Relaxed point defects in YSc3O6 (P21/m)

Each is one defect in a periodic cell, named by the atoms that it adds and removes. Nearby atoms may have rearranged, and its site needn't be the most stable one. Unless it was free, the lattice is the bulk crystal's, which may come from another functional.

One interstitial N atom (NO108Sc54Y18, atomic moments summing to 0.8 μB), relaxed in r2SCAN:
181
Lattice="-8.6502 -9.55 -0.001 2.7233 -9.55 -8.358 5.9269 -9.55 8.359" pbc="T T T"
O 1.579 -10.336 -7.969
O -2.184 -15.146 -7.482
Y 2.683 -11.941 -6.73
Y 2.678 -8.759 -6.72
O -4.157 -19.903 -6.434
O -4.155 -16.72 -6.436
O 0.261 -15.128 -6.184
O 0.261 -11.939 -6.185
Sc -2.929 -18.31 -5.586
Sc -2.919 -15.131 -5.582
Sc -2.921 -11.941 -5.583
Sc 0.156 -16.72 -4.919
Sc 0.158 -13.532 -4.92
O 2.271 -13.535 -4.945
O 2.272 -10.353 -4.945
Sc 0.16 -10.341 -4.922
O 2.282 -7.185 -4.948
O -1.922 -19.904 -4.659
O -1.918 -16.722 -4.657
O -1.915 -13.532 -4.661
O -1.918 -10.344 -4.659
O -4.01 -18.314 -3.686
O -4.001 -15.129 -3.688
O 4.637 -15.122 -3.685
O -4.002 -11.936 -3.688
O 4.637 -11.942 -3.683
O 0.451 -21.501 -3.392
O 0.448 -18.311 -3.4
Sc 2.565 -18.307 -3.425
Sc -6.069 -15.141 -3.406
O 0.448 -15.127 -3.395
Sc 2.563 -15.123 -3.425
Sc -6.071 -11.921 -3.407
O 0.447 -11.943 -3.395
Sc 2.563 -11.944 -3.424
O 0.446 -8.764 -3.398
Sc 2.564 -8.76 -3.424
O 0.494 -5.645 -3.391
Sc -3.008 -19.901 -2.758
Sc -3.008 -16.721 -2.759
Sc 5.64 -16.711 -2.757
Sc -3.003 -13.532 -2.764
Sc -3.012 -10.343 -2.759
Sc -3.015 -23.081 -2.749
O 2.462 -19.897 -2.153
O 2.467 -16.717 -2.154
O -6.206 -13.53 -2.161
O 2.464 -10.354 -2.15
O 2.467 -13.534 -2.144
O -6.162 -10.327 -2.14
O 2.49 -7.182 -2.136
O -1.779 -24.669 -1.912
O -1.779 -21.491 -1.911
O -1.777 -18.306 -1.918
O -1.783 -15.124 -1.914
O -1.784 -11.939 -1.915
O -1.782 -8.758 -1.915
O -1.816 -5.625 -1.831
Y -0.041 -3.98 -1.679
Y 0.024 -23.079 -1.616
Y 0.039 -19.895 -1.627
Y 0.031 -16.714 -1.626
Y 0.03 -13.533 -1.633
Y 0.029 -10.348 -1.628
Y 0.04 -7.167 -1.616
O -3.753 -19.897 -0.851
O -3.756 -16.718 -0.85
O 4.896 -16.707 -0.852
O -3.778 -13.534 -0.87
O -3.76 -10.353 -0.852
O 4.88 -19.878 -0.847
O 4.896 -13.528 -0.834
O -3.772 -7.183 -0.848
O 1.149 -24.658 -0.377
O 1.15 -21.5 -0.378
O 1.137 -18.306 -0.37
O 1.116 -15.127 -0.374
O -7.527 -11.944 -0.377
O 1.114 -11.934 -0.373
O 1.131 -8.757 -0.364
O 1.123 -5.568 -0.375
Sc 2.815 -19.891 -0.076
Sc 2.81 -16.721 -0.097
Sc -5.882 -13.532 -0.093
Sc 2.798 -13.528 -0.076
Sc -5.841 -10.35 -0.071
Sc 2.81 -10.331 -0.097
Sc -5.835 -7.175 -0.075
Sc 2.81 -7.162 -0.072
Sc 2.814 -23.082 -0.042
Sc -2.814 -21.485 0.092
Sc 5.841 -21.453 0.121
Sc -2.818 -18.305 0.081
Sc 5.83 -18.293 0.085
Sc -2.848 -15.12 0.073
Sc 5.836 -15.119 0.093
Sc -2.85 -11.948 0.073
Sc -2.827 -8.769 0.085
Sc -2.809 -5.608 0.12
O -1.132 -23.08 0.363
O -1.132 -19.889 0.357
O -1.159 -16.72 0.363
O 7.518 -16.723 0.36
O -1.179 -13.532 0.358
O -1.163 -10.343 0.366
O -1.147 -7.177 0.391
O -1.135 -3.982 0.38
O 3.743 -21.465 0.876
O 3.742 -18.292 0.862
O -4.918 -15.114 0.852
O 3.724 -15.132 0.853
O -4.918 -11.951 0.853
O 3.723 -11.921 0.852
O -4.902 -8.769 0.869
O 3.743 -8.753 0.863
Y -0.029 -24.681 1.628
Y -0.028 -21.483 1.628
Y -0.05 -18.307 1.63
Y -0.102 -15.12 1.608
Y -0.103 -11.942 1.608
Y -0.054 -8.753 1.632
Y -0.04 -5.569 1.628
O 1.789 -23.082 1.916
O 1.771 -19.895 1.92
O 1.732 -16.735 1.9
O 1.691 -13.528 1.873
O 1.732 -10.321 1.901
O 1.769 -7.16 1.924
O 1.763 -3.982 1.925
O -2.388 -21.467 2.142
O 6.26 -15.142 2.144
O -2.474 -18.303 2.153
O 6.171 -18.306 2.157
O -2.491 -15.121 2.151
O -2.492 -11.939 2.152
O -2.479 -8.76 2.161
Sc 2.873 -15.193 2.708
Sc 2.873 -11.862 2.706
Sc 3.007 -18.323 2.771
Sc -5.652 -11.941 2.767
Sc 3.004 -8.733 2.772
Sc 2.998 -5.564 2.766
N 4.086 -13.525 3.305
O -0.386 -23.08 3.407
Sc -2.566 -19.901 3.432
O -0.442 -19.874 3.407
Sc -2.572 -16.719 3.427
O -0.461 -16.699 3.403
Sc 6.083 -16.708 3.434
Sc -2.584 -13.531 3.434
O -0.475 -13.528 3.404
Sc 6.199 -13.53 3.419
O -0.462 -10.356 3.403
Sc -2.578 -10.347 3.429
O -0.453 -7.17 3.411
O -4.645 -16.707 3.695
O 3.988 -16.692 3.671
O -4.653 -13.53 3.701
O 3.989 -10.361 3.67
O 4.43 -13.535 4.6
O 1.918 -18.3 4.666
O 1.915 -15.121 4.666
O 1.914 -11.936 4.664
O 1.916 -8.753 4.667
Sc -0.158 -18.301 4.933
Sc -0.171 -15.127 4.924
Sc -0.171 -11.93 4.924
O -2.231 -21.413 4.965
O -2.278 -18.292 4.955
O -2.274 -15.106 4.965
Sc 2.934 -16.712 5.61
Sc 2.934 -10.344 5.609
Sc 2.69 -13.527 5.74
O -0.265 -16.707 6.206
O -0.12 -13.528 6.201
O 4.148 -8.752 6.441
O 4.109 -11.886 6.525
Y -2.683 -16.716 6.731
Y 5.97 -10.344 6.745
O 2.176 -13.531 7.637
O -1.581 -18.303 7.997

One interstitial N atom (NO108Sc54Y18, charge +2, atomic moments summing to 0.8 μB), relaxed in r2SCAN:
181
Lattice="-8.6502 -9.55 -0.001 2.7233 -9.55 -8.358 5.9269 -9.55 8.359" pbc="T T T"
O 1.592 -10.345 -7.966
O -2.174 -15.128 -7.489
Y -5.958 -18.305 -6.722
Y 2.695 -11.94 -6.713
O -4.147 -19.893 -6.444
O -4.156 -16.707 -6.438
O 0.267 -15.129 -6.199
O 0.254 -11.942 -6.187
Sc -2.919 -18.294 -5.611
Sc -2.922 -15.123 -5.591
Sc -2.867 -11.934 -5.574
Sc 0.156 -16.719 -4.931
Sc 0.167 -13.541 -4.932
O 2.278 -13.53 -4.945
Sc 0.167 -10.353 -4.924
O 2.279 -10.347 -4.939
O 2.273 -7.16 -4.94
O -1.916 -19.886 -4.676
O -1.917 -16.711 -4.664
O -1.908 -13.534 -4.652
O -1.908 -10.333 -4.653
O -4.012 -18.291 -3.701
O -4.018 -15.118 -3.694
O 4.639 -15.127 -3.708
O -4.02 -11.935 -3.708
O 4.644 -11.93 -3.712
O 0.47 -21.483 -3.418
O 0.457 -18.305 -3.404
Sc 2.578 -18.295 -3.43
Sc -6.075 -15.127 -3.42
O 0.447 -15.128 -3.4
Sc 2.561 -15.131 -3.433
Sc -6.107 -11.936 -3.44
O 0.456 -11.934 -3.392
Sc 2.573 -11.94 -3.422
O 0.454 -8.755 -3.392
Sc 2.565 -8.748 -3.428
O 0.437 -5.556 -3.407
Sc -3.009 -23.101 -2.829
Sc -3.016 -19.861 -2.825
Sc -2.996 -16.704 -2.77
Sc 5.645 -16.698 -2.75
Sc -3.022 -13.523 -2.771
Sc -3.014 -10.347 -2.767
O -6.193 -13.526 -2.163
O 2.435 -13.543 -2.16
O -6.196 -10.344 -2.163
O 2.473 -19.881 -2.145
O 2.468 -16.711 -2.144
O 2.478 -10.337 -2.146
O 2.458 -7.154 -2.148
O -1.707 -21.477 -2.031
O -1.78 -24.64 -1.91
O -1.779 -18.316 -1.917
O -1.776 -15.121 -1.919
O -1.778 -11.938 -1.926
O -1.77 -8.757 -1.917
O -1.769 -5.573 -1.895
Y 0.089 -23.094 -1.655
Y 0.096 -19.871 -1.659
Y 0.016 -13.528 -1.66
Y 0.041 -16.711 -1.627
Y 0.032 -10.348 -1.647
Y 0.042 -7.164 -1.617
Y 0.037 -3.973 -1.59
O -3.752 -19.95 -0.857
O -3.752 -16.725 -0.859
O -3.755 -13.533 -0.864
O 4.868 -13.45 -0.929
O -3.753 -10.344 -0.862
O -3.748 -7.162 -0.852
O 4.905 -19.873 -0.814
O 4.903 -16.671 -0.837
O 1.133 -24.663 -0.36
O 1.178 -21.484 -0.377
O 1.143 -18.296 -0.357
O 1.153 -15.094 -0.364
O -7.506 -11.937 -0.363
O 1.18 -8.786 -0.361
O 1.146 -5.576 -0.364
O 1.231 -11.939 -0.345
Sc -2.53 -21.46 -0.217
Sc 2.835 -23.077 -0.066
Sc 2.838 -19.888 -0.068
Sc 2.819 -16.718 -0.073
Sc 2.741 -13.58 -0.12
Sc -5.829 -13.527 -0.086
Sc -5.827 -10.342 -0.084
Sc 2.785 -10.294 -0.103
Sc -5.834 -7.16 -0.075
Sc 2.823 -7.152 -0.078
Sc 5.844 -21.476 0.109
Sc -2.834 -18.313 0.077
Sc 5.839 -18.263 0.104
Sc -2.816 -15.122 0.066
Sc 5.782 -15.039 0.093
Sc -2.823 -11.939 0.065
Sc -2.813 -8.756 0.073
Sc -2.813 -5.581 0.103
O -1.13 -13.523 0.35
O -1.128 -23.009 0.366
O -1.114 -19.942 0.355
O -1.139 -16.719 0.367
O 7.511 -16.703 0.38
O -1.122 -10.352 0.352
O -1.121 -7.177 0.37
O -1.131 -3.981 0.39
O -4.892 -15.122 0.848
O 3.728 -15.09 0.848
O -4.896 -11.936 0.842
O 3.751 -8.771 0.849
O 3.761 -21.479 0.87
O 3.757 -18.284 0.872
O -4.895 -8.752 0.851
O 3.901 -12 1.112
Y -0.056 -24.677 1.63
Y 0.095 -21.486 1.633
Y -0.048 -18.3 1.631
Y -0.048 -15.118 1.63
N 4.994 -12.686 1.553
Y -0.063 -11.939 1.61
Y -0.041 -8.755 1.631
Y -0.033 -5.573 1.634
O 1.786 -23.07 1.929
O 1.786 -19.891 1.928
O 1.77 -16.699 1.925
O 1.773 -13.507 1.936
O 1.805 -10.39 1.917
O 1.785 -7.179 1.916
O 1.781 -3.983 1.913
O -2.732 -21.376 2.085
O -2.456 -15.107 2.137
O -2.467 -11.93 2.137
O -2.458 -8.756 2.144
O -2.483 -18.301 2.157
O 6.19 -18.313 2.163
O 6.197 -15.144 2.169
Sc -5.639 -11.933 2.745
Sc 3.008 -5.575 2.749
Sc 3.005 -18.295 2.773
Sc 2.992 -15.119 2.782
Sc 3.013 -8.75 2.777
Sc 2.826 -11.934 2.979
O -0.507 -23.043 3.368
O -0.511 -19.931 3.364
Sc -2.567 -16.675 3.417
O -0.455 -16.718 3.404
Sc 6.084 -16.743 3.427
Sc -2.563 -13.516 3.411
O -0.446 -13.523 3.402
Sc -2.562 -10.341 3.411
O -0.436 -10.348 3.396
O -0.447 -7.167 3.405
Sc -2.607 -19.785 3.539
Sc 6.048 -13.627 3.519
O -4.637 -16.713 3.692
O 4.01 -16.702 3.697
O -4.637 -13.532 3.666
O 3.979 -10.36 3.734
O 3.967 -13.524 3.783
O 1.91 -18.304 4.667
O 1.916 -15.125 4.686
O 1.927 -8.748 4.679
O 1.894 -11.929 4.771
Sc -0.149 -18.292 4.943
O -2.273 -15.115 4.947
Sc -0.152 -15.122 4.931
Sc -0.178 -11.934 4.946
O 6.35 -11.937 4.927
O -2.288 -18.3 4.958
Sc 2.926 -16.718 5.603
Sc 2.918 -13.555 5.667
Sc 2.927 -10.313 5.665
O -0.265 -16.715 6.208
O -0.249 -13.538 6.213
O 4.153 -11.93 6.482
O 4.152 -8.74 6.462
Y -2.692 -16.707 6.75
Y 5.967 -10.35 6.78
O 2.18 -13.531 7.552
O -1.586 -18.3 7.995
